Relaxed structures: P-62m Pd2Si(10-10) on P-3m1 ZrTe2(0001)

6 cells of Pd2Si(10-10) on 10 of ZrTe2(0001), with [0001] along [1-100]; the film is strained by +2.8% and −1.1% in the plane and −0.9% along its normal. The learned potential PET-MAD placed the film on the substrate, for up to three pairs of terminations. DFT then relaxed up to 6 Å on each side of the interface, with the rest of the substrate held and the rest of the film rigid, and the same atoms of each slab alone.

The interface (108 Pd, 54 Si, 40 Te and 20 Zr atoms), relaxed in r2SCAN+rVV10:
222
Lattice="0 6.9083 0 -19.9426 0 0 0 0 40.96" pbc="T T F"
Te -17.955 1.147 6.647
Te -13.966 1.147 6.647
Te -9.978 1.147 6.647
Te -5.989 1.147 6.647
Te -2.001 1.147 6.647
Te -15.96 4.601 6.647
Te -11.972 4.601 6.647
Te -7.983 4.601 6.647
Te -3.995 4.601 6.647
Te -0.006 4.601 6.647
Zr -17.962 3.439 8.415
Zr -13.973 3.439 8.415
Zr -9.985 3.439 8.415
Zr -5.996 3.439 8.415
Zr -2.007 3.439 8.415
Zr -15.967 6.893 8.415
Zr -11.979 6.893 8.415
Zr -7.99 6.893 8.415
Zr -4.002 6.893 8.415
Zr -0.013 6.893 8.415
Te -15.966 2.299 10.178
Te -11.977 2.299 10.178
Te -7.989 2.299 10.178
Te -4 2.299 10.178
Te -0.012 2.299 10.178
Te -17.96 5.753 10.178
Te -13.972 5.753 10.178
Te -9.983 5.753 10.178
Te -5.995 5.753 10.178
Te -2.006 5.753 10.178
Te -13.916 1.109 13.34
Te -10.007 1.122 13.349
Te -15.988 4.612 13.326
Te -11.968 4.575 13.339
Te -17.995 1.123 13.354
Te -6 1.119 13.405
Te -1.998 1.135 13.388
Te -7.91 4.543 13.397
Te -4.059 4.551 13.408
Te -0.016 4.582 13.373
Zr -15.947 0.027 15.048
Zr -14.01 3.406 15.04
Zr -17.926 3.416 15.092
Zr -9.952 3.44 15.054
Zr -2.026 3.451 15.103
Zr -11.943 6.819 15.149
Zr -8.045 6.85 15.087
Zr -0.02 6.836 15.144
Zr -3.972 6.863 15.099
Zr -5.976 3.322 15.26
Te -11.982 2.311 16.79
Te -14.006 5.68 16.848
Te -6.019 5.761 16.844
Te -15.948 2.242 16.927
Te -8.097 2.17 16.937
Te 0.001 2.298 16.857
Te -17.887 5.734 16.862
Te -3.894 2.198 17.02
Te -9.965 5.659 16.995
Te -2.038 5.67 16.955
Pd -18.679 3.075 19.222
Pd -5.289 3.098 19.243
Pd -11.965 6.559 19.179
Pd -12.002 3.028 19.32
Pd -18.634 6.497 19.311
Pd -5.38 6.51 19.311
Si -0.381 1.334 19.617
Pd -16.042 1.419 19.644
Si -6.965 1.383 19.635
Si -13.639 4.792 19.589
Si -13.644 1.338 19.686
Pd -9.392 1.409 19.727
Pd -2.802 1.361 19.704
Pd -9.415 4.812 19.664
Si -7.015 4.777 19.67
Si -0.337 4.797 19.677
Pd -2.744 4.861 19.68
Pd -16.078 4.779 19.761
Si -16.886 3.067 21.219
Si -10.266 3.087 21.211
Si -3.579 3.105 21.195
Si -16.895 6.549 21.174
Pd -14.322 6.519 21.21
Si -10.221 6.55 21.165
Si -3.618 6.533 21.204
Pd -14.271 3.088 21.306
Pd -7.649 3.076 21.301
Pd -1.029 3.085 21.252
Pd -0.982 6.533 21.284
Pd -7.654 6.56 21.254
Pd -11.97 1.296 21.448
Pd -18.623 1.374 21.407
Pd -5.313 1.373 21.438
Pd -5.331 4.785 21.444
Pd -11.961 4.852 21.392
Pd -18.607 4.761 21.453
Pd -15.97 1.339 22.689
Pd -2.681 1.347 22.696
Pd -9.337 1.35 22.716
Pd -15.973 4.818 22.715
Pd -9.333 4.821 22.687
Pd -2.68 4.82 22.702
Si -13.599 1.33 23.176
Si -6.947 1.347 23.172
Si -0.292 1.354 23.166
Si -13.576 4.824 23.158
Si -6.957 4.809 23.176
Si -0.303 4.797 23.176
Pd -11.377 3.09 23.544
Pd -17.993 3.062 23.587
Pd -4.69 3.08 23.589
Pd -18.016 6.541 23.555
Pd -11.362 6.521 23.584
Pd -4.722 6.532 23.568
Pd -14.823 3.081 24.628
Pd -8.176 3.081 24.628
Pd -1.528 3.081 24.628
Pd -14.823 6.535 24.628
Pd -8.176 6.535 24.628
Pd -1.528 6.535 24.628
Si -16.886 1.351 24.976
Si -10.239 1.351 24.976
Si -3.591 1.351 24.976
Si -16.886 4.805 24.976
Si -10.239 4.805 24.976
Si -3.591 4.805 24.976
Pd -19.308 1.353 25.349
Pd -12.66 1.353 25.349
Pd -6.013 1.353 25.349
Pd -19.308 4.807 25.349
Pd -12.66 4.807 25.349
Pd -6.013 4.807 25.349
Pd -15.318 1.347 26.82
Pd -8.671 1.347 26.82
Pd -2.023 1.347 26.82
Pd -17.566 3.068 26.817
Si -13.559 3.078 26.819
Pd -10.918 3.068 26.817
Si -6.911 3.078 26.819
Pd -4.271 3.068 26.817
Si -0.263 3.078 26.819
Pd -15.318 4.801 26.82
Pd -8.671 4.801 26.82
Pd -2.023 4.801 26.82
Pd -17.566 6.522 26.817
Si -13.559 6.532 26.819
Pd -10.918 6.522 26.817
Si -6.911 6.532 26.819
Pd -4.271 6.522 26.817
Si -0.263 6.532 26.819
Pd -19.307 1.352 28.287
Pd -12.659 1.352 28.287
Pd -6.012 1.352 28.287
Pd -19.307 4.806 28.287
Pd -12.659 4.806 28.287
Pd -6.012 4.806 28.287
Si -16.887 1.353 28.664
Si -10.239 1.353 28.664
Si -3.592 1.353 28.664
Si -16.887 4.807 28.664
Si -10.239 4.807 28.664
Si -3.592 4.807 28.664
Pd -14.821 3.081 29.011
Pd -8.174 3.081 29.011
Pd -1.526 3.081 29.011
Pd -14.821 6.535 29.011
Pd -8.174 6.535 29.011
Pd -1.526 6.535 29.011
Pd -18.072 3.078 30.088
Pd -11.425 3.078 30.088
Pd -4.777 3.078 30.088
Pd -18.072 6.532 30.088
Pd -11.425 6.532 30.088
Pd -4.777 6.532 30.088
Si -13.593 1.358 30.483
Si -6.945 1.358 30.483
Si -0.298 1.358 30.483
Si -13.593 4.812 30.483
Si -6.945 4.812 30.483
Si -0.298 4.812 30.483
Pd -15.99 1.353 30.897
Pd -9.342 1.353 30.897
Pd -2.695 1.353 30.897
Pd -15.99 4.807 30.897
Pd -9.342 4.807 30.897
Pd -2.695 4.807 30.897
Pd -18.609 1.352 32.214
Pd -11.961 1.352 32.214
Pd -5.314 1.352 32.214
Pd -18.609 4.806 32.214
Pd -11.961 4.806 32.214
Pd -5.314 4.806 32.214
Si -16.883 3.08 32.431
Pd -14.3 3.08 32.359
Si -10.235 3.08 32.431
Pd -7.652 3.08 32.359
Si -3.588 3.08 32.431
Pd -1.005 3.08 32.359
Si -16.883 6.534 32.431
Pd -14.3 6.534 32.359
Si -10.235 6.534 32.431
Pd -7.652 6.534 32.359
Si -3.588 6.534 32.431
Pd -1.005 6.534 32.359
Pd -16.038 1.355 33.867
Pd -9.39 1.355 33.867
Pd -2.743 1.355 33.867
Pd -16.038 4.809 33.867
Pd -9.39 4.809 33.867
Pd -2.743 4.809 33.867
Si -13.604 1.353 34.069
Si -6.957 1.353 34.069
Si -0.309 1.353 34.069
Si -13.604 4.807 34.069
Si -6.957 4.807 34.069
Si -0.309 4.807 34.069
Pd -18.61 3.079 34.338
Pd -11.963 3.079 34.338
Pd -5.315 3.079 34.338
Pd -18.61 6.533 34.338
Pd -11.963 6.533 34.338
Pd -5.315 6.533 34.338

The strained slab of P-62m Pd2Si(10-10) alone (108 Pd and 54 Si atoms), relaxed in r2SCAN+rVV10:
162
Lattice="0 6.9083 0 -19.9426 0 0 0 0 28.8" pbc="T T F"
Pd -18.619 3.041 6.909
Pd -11.95 3.04 6.904
Pd -5.336 3.041 6.912
Pd -18.654 6.494 6.905
Pd -12.016 6.495 6.911
Pd -5.343 6.494 6.905
Si -6.982 1.319 7.177
Si -0.336 1.337 7.177
Si -13.628 1.363 7.178
Si -13.628 4.718 7.178
Si -0.336 4.744 7.177
Si -6.982 4.762 7.177
Pd -9.401 1.32 7.356
Pd -2.755 1.334 7.357
Pd -16.047 1.366 7.357
Pd -16.046 4.715 7.356
Pd -2.755 4.747 7.357
Pd -9.401 4.761 7.356
Si -16.907 6.494 8.729
Si -16.907 3.041 8.822
Si -10.251 3.04 8.792
Si -3.615 3.041 8.795
Pd -14.306 6.494 8.804
Si -10.269 6.495 8.762
Si -3.61 6.495 8.76
Pd -1.006 6.494 8.848
Pd -7.652 3.04 8.892
Pd -1.004 3.04 8.911
Pd -7.653 6.495 8.867
Pd -18.632 1.313 9.029
Pd -11.986 1.317 9.03
Pd -5.338 1.31 9.031
Pd -14.296 3.04 8.96
Pd -18.632 4.768 9.03
Pd -11.985 4.764 9.03
Pd -5.337 4.771 9.032
Pd -15.997 1.275 10.305
Pd -9.348 1.3 10.306
Pd -2.7 1.299 10.306
Pd -15.997 4.806 10.305
Pd -9.348 4.781 10.306
Pd -2.7 4.782 10.306
Si -13.611 1.288 10.753
Si -6.963 1.305 10.752
Si -0.314 1.3 10.752
Si -13.61 4.793 10.752
Si -6.963 4.776 10.752
Si -0.314 4.78 10.752
Pd -18.01 3.04 11.161
Pd -11.369 3.04 11.164
Pd -4.728 3.04 11.159
Pd -18.057 6.494 11.153
Pd -11.401 6.494 11.15
Pd -4.745 6.494 11.157
Pd -14.827 3.041 12.221
Pd -8.18 3.041 12.221
Pd -1.532 3.041 12.221
Pd -14.827 6.495 12.221
Pd -8.18 6.495 12.221
Pd -1.532 6.495 12.221
Si -16.89 1.312 12.569
Si -10.243 1.312 12.569
Si -3.595 1.312 12.569
Si -16.89 4.766 12.569
Si -10.243 4.766 12.569
Si -3.595 4.766 12.569
Pd -19.312 1.313 12.942
Pd -12.664 1.313 12.942
Pd -6.017 1.313 12.942
Pd -19.312 4.767 12.942
Pd -12.664 4.767 12.942
Pd -6.017 4.767 12.942
Pd -15.322 1.307 14.412
Pd -8.675 1.307 14.412
Pd -2.027 1.307 14.412
Pd -17.57 3.028 14.41
Si -13.563 3.039 14.412
Pd -10.923 3.028 14.41
Si -6.915 3.039 14.412
Pd -4.275 3.028 14.41
Si -0.268 3.039 14.412
Pd -15.322 4.761 14.412
Pd -8.675 4.761 14.412
Pd -2.027 4.761 14.412
Pd -17.57 6.482 14.41
Si -13.563 6.493 14.412
Pd -10.923 6.482 14.41
Si -6.915 6.493 14.412
Pd -4.275 6.482 14.41
Si -0.268 6.493 14.412
Pd -19.311 1.313 15.88
Pd -12.663 1.313 15.88
Pd -6.016 1.313 15.88
Pd -19.311 4.767 15.88
Pd -12.663 4.767 15.88
Pd -6.016 4.767 15.88
Si -16.891 1.313 16.257
Si -10.244 1.313 16.257
Si -3.596 1.313 16.257
Si -16.891 4.767 16.257
Si -10.244 4.767 16.257
Si -3.596 4.767 16.257
Pd -14.825 3.041 16.604
Pd -8.178 3.041 16.604
Pd -1.53 3.041 16.604
Pd -14.825 6.495 16.604
Pd -8.178 6.495 16.604
Pd -1.53 6.495 16.604
Pd -18.076 3.039 17.681
Pd -11.429 3.039 17.681
Pd -4.781 3.039 17.681
Pd -18.076 6.493 17.681
Pd -11.429 6.493 17.681
Pd -4.781 6.493 17.681
Si -13.597 1.318 18.076
Si -6.95 1.318 18.076
Si -0.302 1.318 18.076
Si -13.597 4.772 18.076
Si -6.95 4.772 18.076
Si -0.302 4.772 18.076
Pd -15.994 1.313 18.49
Pd -9.346 1.313 18.49
Pd -2.699 1.313 18.49
Pd -15.994 4.768 18.49
Pd -9.346 4.768 18.49
Pd -2.699 4.768 18.49
Pd -18.613 1.313 19.807
Pd -11.965 1.313 19.807
Pd -5.318 1.313 19.807
Pd -18.613 4.767 19.807
Pd -11.965 4.767 19.807
Pd -5.318 4.767 19.807
Si -16.887 3.041 20.023
Pd -14.304 3.041 19.952
Si -10.239 3.041 20.023
Pd -7.657 3.041 19.952
Si -3.592 3.041 20.023
Pd -1.009 3.041 19.952
Si -16.887 6.495 20.023
Pd -14.304 6.495 19.952
Si -10.239 6.495 20.023
Pd -7.657 6.495 19.952
Si -3.592 6.495 20.023
Pd -1.009 6.495 19.952
Pd -16.042 1.315 21.46
Pd -9.394 1.315 21.46
Pd -2.747 1.315 21.46
Pd -16.042 4.769 21.46
Pd -9.394 4.769 21.46
Pd -2.747 4.769 21.46
Si -13.608 1.313 21.662
Si -6.961 1.313 21.662
Si -0.313 1.313 21.662
Si -13.608 4.767 21.662
Si -6.961 4.767 21.662
Si -0.313 4.767 21.662
Pd -18.614 3.04 21.931
Pd -11.967 3.04 21.931
Pd -5.319 3.04 21.931
Pd -18.614 6.494 21.931
Pd -11.967 6.494 21.931
Pd -5.319 6.494 21.931

The interface (108 Pd, 54 Si, 40 Te and 20 Zr atoms), relaxed in r2SCAN+rVV10:
222
Lattice="0 6.9083 0 -19.9426 0 0 0 0 40.96" pbc="T T F"
Te -17.955 1.147 6.733
Te -13.966 1.147 6.733
Te -9.978 1.147 6.733
Te -5.989 1.147 6.733
Te -2.001 1.147 6.733
Te -15.96 4.601 6.733
Te -11.972 4.601 6.733
Te -7.983 4.601 6.733
Te -3.995 4.601 6.733
Te -0.006 4.601 6.733
Zr -17.962 3.439 8.501
Zr -13.973 3.439 8.501
Zr -9.985 3.439 8.501
Zr -5.996 3.439 8.501
Zr -2.007 3.439 8.501
Zr -15.967 6.893 8.501
Zr -11.979 6.893 8.501
Zr -7.99 6.893 8.501
Zr -4.002 6.893 8.501
Zr -0.013 6.893 8.501
Te -15.966 2.299 10.263
Te -11.977 2.299 10.263
Te -7.989 2.299 10.263
Te -4 2.299 10.263
Te -0.012 2.299 10.263
Te -17.96 5.753 10.263
Te -13.972 5.753 10.263
Te -9.983 5.753 10.263
Te -5.995 5.753 10.263
Te -2.006 5.753 10.263
Te -17.976 1.213 13.425
Te -13.982 1.162 13.411
Te -16.002 4.608 13.445
Te -0.021 4.61 13.44
Te -2.086 1.138 13.48
Te -10.044 1.212 13.464
Te -6.014 1.196 13.489
Te -8.063 4.607 13.464
Te -12.011 4.667 13.466
Te -4.039 4.677 13.493
Zr -15.976 0.004 15.135
Zr -8.05 0.015 15.129
Zr -0.009 0.025 15.128
Zr -14.003 3.444 15.144
Zr -2.025 3.446 15.146
Zr -12.024 0.051 15.245
Zr -6.051 3.515 15.215
Zr -17.982 3.445 15.257
Zr -10.091 3.461 15.255
Zr -4.088 6.906 15.322
Te -8.024 2.287 16.932
Te -14.034 5.731 16.948
Te -1.942 5.739 16.927
Te -17.988 5.797 16.946
Te -15.936 2.287 16.987
Te -4.039 2.373 16.976
Te -10.017 5.809 16.971
Te -12.107 2.321 17.132
Te -0.059 2.293 17.054
Te -6.147 5.772 17.141
Pd -11.624 0.173 19.033
Pd -5.092 0.628 19.136
Pd -5.165 3.669 19.187
Pd -18.541 4.062 19.173
Pd -11.623 4.112 19.169
Pd -18.587 0.248 19.274
Pd -1.252 5.592 19.538
Pd -14.487 5.657 19.52
Pd -7.817 2.166 19.555
Pd -0.918 2.192 19.614
Si -16.146 3.885 19.634
Si -9.306 0.261 19.676
Si -16.19 0.466 19.678
Si -2.747 0.576 19.672
Si -2.811 3.76 19.701
Si -9.292 4.078 19.692
Pd -7.304 5.623 19.743
Pd -13.53 2.13 19.995
Pd -10.454 2.124 20.935
Pd -17.248 2.183 21.02
Pd -3.875 5.622 20.961
Pd -17.187 5.58 21.112
Pd -3.968 2.131 21.19
Pd -10.591 5.633 21.185
Si -12.512 0.394 21.311
Si -5.868 0.363 21.37
Si -19.198 3.889 21.406
Si -12.518 3.854 21.371
Si -5.881 3.936 21.409
Si -19.199 0.433 21.48
Pd -14.954 0.424 21.731
Pd -14.943 3.876 21.703
Pd -8.246 0.422 21.79
Pd -1.63 0.437 21.772
Pd -8.259 3.883 21.8
Pd -1.634 3.869 21.778
Pd -10.956 0.491 23.238
Si -9.16 2.144 23.237
Pd -19.842 2.153 23.237
Si -15.808 2.159 23.23
Pd -13.217 2.16 23.242
Pd -6.506 2.151 23.242
Pd -10.938 3.819 23.233
Pd -4.278 3.938 23.249
Si -15.809 5.598 23.244
Pd -13.18 5.6 23.165
Si -2.508 5.608 23.239
Pd -17.562 0.445 23.254
Pd -4.286 0.361 23.253
Si -2.562 2.149 23.276
Pd -17.578 3.86 23.256
Pd -19.833 5.605 23.251
Si -9.211 5.613 23.282
Pd -6.552 5.604 23.266
Pd -14.912 0.424 24.706
Pd -8.264 0.424 24.706
Pd -1.617 0.424 24.706
Pd -14.912 3.878 24.706
Pd -8.264 3.878 24.706
Pd -1.617 3.878 24.706
Si -19.14 0.424 25.083
Si -12.492 0.424 25.083
Si -5.844 0.424 25.083
Si -19.14 3.879 25.083
Si -12.492 3.879 25.083
Si -5.844 3.879 25.083
Pd -17.074 2.152 25.43
Pd -10.426 2.152 25.43
Pd -3.779 2.152 25.43
Pd -17.074 5.606 25.43
Pd -10.426 5.606 25.43
Pd -3.779 5.606 25.43
Pd -13.752 2.152 26.595
Pd -7.104 2.152 26.595
Pd -0.457 2.152 26.595
Pd -13.752 5.607 26.595
Pd -7.104 5.607 26.595
Pd -0.457 5.607 26.595
Si -15.815 0.423 26.942
Si -9.167 0.423 26.942
Si -2.52 0.423 26.942
Si -15.815 3.877 26.942
Si -9.167 3.877 26.942
Si -2.52 3.877 26.942
Pd -18.236 0.424 27.316
Pd -11.589 0.424 27.316
Pd -4.941 0.424 27.316
Pd -18.236 3.878 27.316
Pd -11.589 3.878 27.316
Pd -4.941 3.878 27.316
Pd -14.247 0.419 28.786
Pd -7.599 0.419 28.786
Pd -0.952 0.419 28.786
Si -19.135 2.15 28.786
Pd -16.495 2.14 28.784
Si -12.487 2.15 28.786
Pd -9.847 2.14 28.784
Si -5.84 2.15 28.786
Pd -3.2 2.14 28.784
Pd -14.247 3.873 28.786
Pd -7.599 3.873 28.786
Pd -0.952 3.873 28.786
Si -19.135 5.604 28.786
Pd -16.495 5.594 28.784
Si -12.487 5.604 28.786
Pd -9.847 5.594 28.784
Si -5.84 5.604 28.786
Pd -3.2 5.594 28.784
Pd -18.242 0.42 30.252
Pd -11.594 0.42 30.252
Pd -4.947 0.42 30.252
Pd -18.242 3.874 30.252
Pd -11.594 3.874 30.252
Pd -4.947 3.874 30.252
Si -15.796 0.424 30.605
Si -9.149 0.424 30.605
Si -2.501 0.424 30.605
Si -15.796 3.878 30.605
Si -9.149 3.878 30.605
Si -2.501 3.878 30.605
Pd -13.753 2.147 30.953
Pd -7.105 2.147 30.953
Pd -0.458 2.147 30.953
Pd -13.753 5.601 30.953
Pd -7.105 5.601 30.953
Pd -0.458 5.601 30.953
Pd -16.989 2.147 32.053
Pd -10.341 2.147 32.053
Pd -3.694 2.147 32.053
Pd -16.989 5.601 32.053
Pd -10.341 5.601 32.053
Pd -3.694 5.601 32.053
Si -19.051 0.425 32.501
Si -12.404 0.425 32.501
Si -5.756 0.425 32.501
Si -19.051 3.879 32.501
Si -12.404 3.879 32.501
Si -5.756 3.879 32.501
Pd -14.876 0.42 32.849
Pd -8.229 0.42 32.849
Pd -1.581 0.42 32.849
Pd -14.876 3.874 32.849
Pd -8.229 3.874 32.849
Pd -1.581 3.874 32.849
Pd -19.713 2.149 34.01
Pd -13.066 2.149 34.01
Pd -6.418 2.149 34.01
Pd -19.713 5.603 34.01
Pd -13.066 5.603 34.01
Pd -6.418 5.603 34.01
Pd -17.381 0.421 34.288
Pd -10.734 0.421 34.288
Pd -4.086 0.421 34.288
Si -15.711 2.147 34.262
Si -9.063 2.147 34.262
Si -2.416 2.147 34.262
Pd -17.381 3.876 34.288
Pd -10.734 3.876 34.288
Pd -4.086 3.876 34.288
Si -15.711 5.601 34.262
Si -9.063 5.601 34.262
Si -2.416 5.601 34.262

The strained slab of P-62m Pd2Si(10-10) alone (108 Pd and 54 Si atoms), relaxed in r2SCAN+rVV10:
162
Lattice="0 6.9083 0 -19.9426 0 0 0 0 28.8" pbc="T T F"
Pd -11.921 0.198 6.918
Pd -18.253 0.666 6.872
Pd -18.255 3.678 6.873
Pd -11.92 4.146 6.918
Pd -5.02 0.196 6.993
Pd -5.02 4.148 6.992
Si -9.569 0.101 7.314
Si -15.93 0.565 7.276
Si -2.729 0.803 7.337
Si -2.729 3.539 7.337
Si -15.931 3.779 7.276
Si -9.569 4.244 7.314
Pd -14.375 5.625 7.309
Pd -0.68 2.171 7.37
Pd -7.477 5.626 7.438
Pd -13.994 2.172 7.468
Pd -6.942 2.172 7.836
Pd -0.164 5.628 7.942
Pd -3.268 5.626 8.448
Pd -10.447 2.172 8.455
Pd -17.051 5.626 8.566
Pd -17.101 2.172 8.861
Pd -4.138 2.172 8.876
Si -19.17 0.606 9.026
Si -19.169 3.742 9.027
Pd -10.816 5.627 8.984
Si -6.008 0.328 9.059
Si -12.566 0.629 9.069
Si -12.567 3.719 9.07
Si -6.008 4.016 9.059
Pd -8.451 0.408 9.423
Pd -8.451 3.935 9.423
Pd -14.923 0.428 9.473
Pd -1.645 0.635 9.492
Pd -1.644 3.709 9.491
Pd -14.924 3.916 9.474
Si -2.463 5.626 10.821
Pd -4.367 0.289 10.87
Pd -17.637 0.372 10.891
Pd -11 0.589 10.92
Si -15.895 2.171 10.948
Si -9.168 2.172 10.881
Pd -6.581 2.172 10.931
Pd -11 3.755 10.92
Pd -17.637 3.972 10.891
Pd -4.366 4.054 10.87
Si -15.855 5.626 10.891
Pd -6.684 5.626 10.865
Pd -19.81 2.172 11.022
Pd -13.296 2.172 10.978
Si -2.736 2.172 10.973
Pd -19.911 5.625 10.976
Pd -13.18 5.625 10.966
Si -9.326 5.626 10.957
Pd -14.996 0.444 12.376
Pd -8.348 0.444 12.376
Pd -1.701 0.444 12.376
Pd -14.996 3.898 12.376
Pd -8.348 3.898 12.376
Pd -1.701 3.898 12.376
Si -19.224 0.445 12.753
Si -12.576 0.445 12.753
Si -5.929 0.445 12.753
Si -19.224 3.899 12.753
Si -12.576 3.899 12.753
Si -5.929 3.899 12.753
Pd -17.158 2.173 13.1
Pd -10.511 2.173 13.1
Pd -3.863 2.173 13.1
Pd -17.158 5.627 13.1
Pd -10.511 5.627 13.1
Pd -3.863 5.627 13.1
Pd -13.836 2.173 14.265
Pd -7.189 2.173 14.265
Pd -0.541 2.173 14.265
Pd -13.836 5.627 14.265
Pd -7.189 5.627 14.265
Pd -0.541 5.627 14.265
Si -15.899 0.443 14.612
Si -9.252 0.443 14.612
Si -2.604 0.443 14.612
Si -15.899 3.897 14.612
Si -9.252 3.897 14.612
Si -2.604 3.897 14.612
Pd -18.32 0.445 14.986
Pd -11.673 0.445 14.986
Pd -5.026 0.445 14.986
Pd -18.32 3.899 14.986
Pd -11.673 3.899 14.986
Pd -5.026 3.899 14.986
Pd -14.331 0.439 16.456
Pd -7.684 0.439 16.456
Pd -1.036 0.439 16.456
Si -19.219 2.17 16.455
Pd -16.579 2.16 16.454
Si -12.571 2.17 16.455
Pd -9.931 2.16 16.454
Si -5.924 2.17 16.455
Pd -3.284 2.16 16.454
Pd -14.331 3.893 16.456
Pd -7.684 3.893 16.456
Pd -1.036 3.893 16.456
Si -19.219 5.624 16.455
Pd -16.579 5.614 16.454
Si -12.571 5.624 16.455
Pd -9.931 5.614 16.454
Si -5.924 5.624 16.455
Pd -3.284 5.614 16.454
Pd -18.326 0.44 17.922
Pd -11.679 0.44 17.922
Pd -5.031 0.44 17.922
Pd -18.326 3.894 17.922
Pd -11.679 3.894 17.922
Pd -5.031 3.894 17.922
Si -15.88 0.444 18.275
Si -9.233 0.444 18.275
Si -2.585 0.444 18.275
Si -15.88 3.898 18.275
Si -9.233 3.898 18.275
Si -2.585 3.898 18.275
Pd -13.837 2.167 18.622
Pd -7.189 2.167 18.622
Pd -0.542 2.167 18.622
Pd -13.837 5.621 18.622
Pd -7.189 5.621 18.622
Pd -0.542 5.621 18.622
Pd -17.073 2.167 19.723
Pd -10.425 2.167 19.723
Pd -3.778 2.167 19.723
Pd -17.073 5.621 19.723
Pd -10.425 5.621 19.723
Pd -3.778 5.621 19.723
Si -19.135 0.445 20.171
Si -12.488 0.445 20.171
Si -5.84 0.445 20.171
Si -19.135 3.899 20.171
Si -12.488 3.899 20.171
Si -5.84 3.899 20.171
Pd -14.961 0.441 20.519
Pd -8.313 0.441 20.519
Pd -1.666 0.441 20.519
Pd -14.961 3.895 20.519
Pd -8.313 3.895 20.519
Pd -1.666 3.895 20.519
Pd -19.797 2.17 21.679
Pd -13.15 2.17 21.679
Pd -6.502 2.17 21.679
Pd -19.797 5.624 21.679
Pd -13.15 5.624 21.679
Pd -6.502 5.624 21.679
Si -15.795 2.168 21.932
Si -9.147 2.168 21.932
Si -2.5 2.168 21.932
Si -15.795 5.622 21.932
Si -9.147 5.622 21.932
Si -2.5 5.622 21.932
Pd -17.465 0.442 21.957
Pd -10.818 0.442 21.957
Pd -4.17 0.442 21.957
Pd -17.465 3.896 21.957
Pd -10.818 3.896 21.957
Pd -4.17 3.896 21.957
